Relaxed structures from a DFT study of Ir on Zr's site in ZrN (Fm-3m)

They can include metastable forms and reference structures, such as a clean host or a free molecule. Learned potentials proposed many of the starting structures, and made any amorphous part.

A periodic cell (IrN64Zr63), relaxed in PBEsol:
128
Lattice="0 9.1045 9.1045 9.1045 0 9.1045 9.1045 9.1045 0" pbc="T T T"
Ir 9.102 9.105 0.004
N 9.103 9.106 2.225
N 2.274 2.277 2.275
N 4.55 4.554 2.274
Zr 6.834 4.564 2.27
N 6.827 6.831 2.275
Zr 9.101 6.835 2.27
Zr 11.372 9.106 2.272
Zr 2.268 2.271 4.54
Zr 6.832 6.836 4.54
N 9.102 6.839 4.541
Zr 11.373 6.836 4.54
N 6.835 9.106 4.541
N 11.369 9.106 4.541
N 9.102 11.373 4.541
N 4.55 2.276 4.551
Zr 6.832 2.271 4.56
Zr -0.001 4.554 4.554
N 2.272 4.554 4.552
Zr 4.549 4.554 4.553
N 6.828 4.554 4.552
Zr 9.104 4.553 4.554
N 4.55 6.832 4.552
Zr 9.104 9.106 4.614
Zr 13.653 9.106 4.554
Zr 6.832 0.001 6.831
N 6.826 2.277 6.828
Zr 9.101 2.273 6.833
Zr 6.835 4.545 6.833
N 9.102 4.543 6.837
Zr 11.37 4.545 6.833
N 4.55 4.554 6.829
N 2.274 6.83 6.828
Zr 4.543 6.838 6.836
N 6.819 6.822 6.82
Zr 9.1 6.821 6.82
N 11.386 6.823 6.821
Zr 13.666 6.837 6.836
N 4.54 9.106 6.837
Zr 6.819 9.106 6.818
N 9.102 9.106 6.832
Zr 11.386 9.106 6.817
N 13.665 9.106 6.838
Zr 4.543 11.374 6.836
N 6.819 11.39 6.82
Zr 9.1 11.391 6.82
N 11.386 11.389 6.821
Zr 13.666 11.375 6.836
Zr 6.835 13.668 6.833
N 9.102 13.669 6.837
Zr 11.37 13.668 6.834
N 9.103 2.223 9.103
Zr 11.375 2.274 9.105
N 6.835 4.544 9.104
N 11.369 4.543 9.104
Zr 4.548 4.553 9.102
Zr 9.104 4.614 9.103
Zr 13.653 4.554 9.102
Zr 2.271 6.834 9.106
N 4.539 6.839 9.104
Zr 6.816 6.821 9.106
N 9.102 6.834 9.104
Zr 11.388 6.819 9.106
N 13.665 6.839 9.104
Zr 15.934 6.834 9.105
N 2.219 9.106 9.103
Zr 4.609 9.106 9.102
N 6.83 9.106 9.104
Zr 9.103 9.106 9.103
N 11.375 9.106 9.104
Zr 13.593 9.106 9.102
N 15.984 9.106 9.103
N 4.539 11.373 9.104
Zr 6.816 11.391 9.106
N 9.102 11.378 9.104
Zr 11.388 11.392 9.106
N 13.665 11.373 9.104
Zr 15.934 11.378 9.106
Zr 9.104 13.597 9.102
N 6.835 13.668 9.104
N 11.369 13.669 9.104
N 9.103 15.988 9.103
Zr 9.1 2.272 11.374
Zr 6.834 4.544 11.375
N 9.102 4.543 11.371
Zr 11.37 4.544 11.374
Zr 4.542 6.837 11.372
N 6.819 6.822 11.388
Zr 9.1 6.822 11.388
N 11.386 6.823 11.387
Zr 13.666 6.837 11.372
N 4.539 9.106 11.371
Zr 6.819 9.106 11.39
N 9.103 9.106 11.375
Zr 11.385 9.106 11.392
N 13.665 9.106 11.37
Zr 15.937 9.106 11.376
Zr 4.543 11.375 11.372
N 6.819 11.39 11.387
Zr 9.1 11.39 11.388
N 11.386 11.389 11.387
Zr 13.666 11.375 11.372
N 15.931 11.381 11.379
N 9.102 13.669 11.371
Zr 11.37 13.668 11.374
N 13.655 13.658 11.378
N 11.378 15.935 11.38
Zr 9.104 9.106 13.596
Zr 15.936 11.376 13.644
Zr 6.832 6.836 13.664
N 9.102 6.839 13.667
Zr 11.373 6.837 13.664
N 6.835 9.106 13.666
N 11.369 9.106 13.667
Zr 13.652 9.106 13.658
N 9.102 11.373 13.667
Zr 11.373 11.375 13.664
N 13.655 11.38 13.656
N 11.377 13.658 13.656
Zr 13.653 13.658 13.658
N 15.932 13.658 13.656
N 13.654 15.936 13.656
Zr 11.373 9.106 15.935
N 11.378 11.382 15.932
N 13.655 13.658 15.934
N 15.931 15.935 15.933
Zr 18.205 15.939 15.938
N 9.103 9.106 15.991
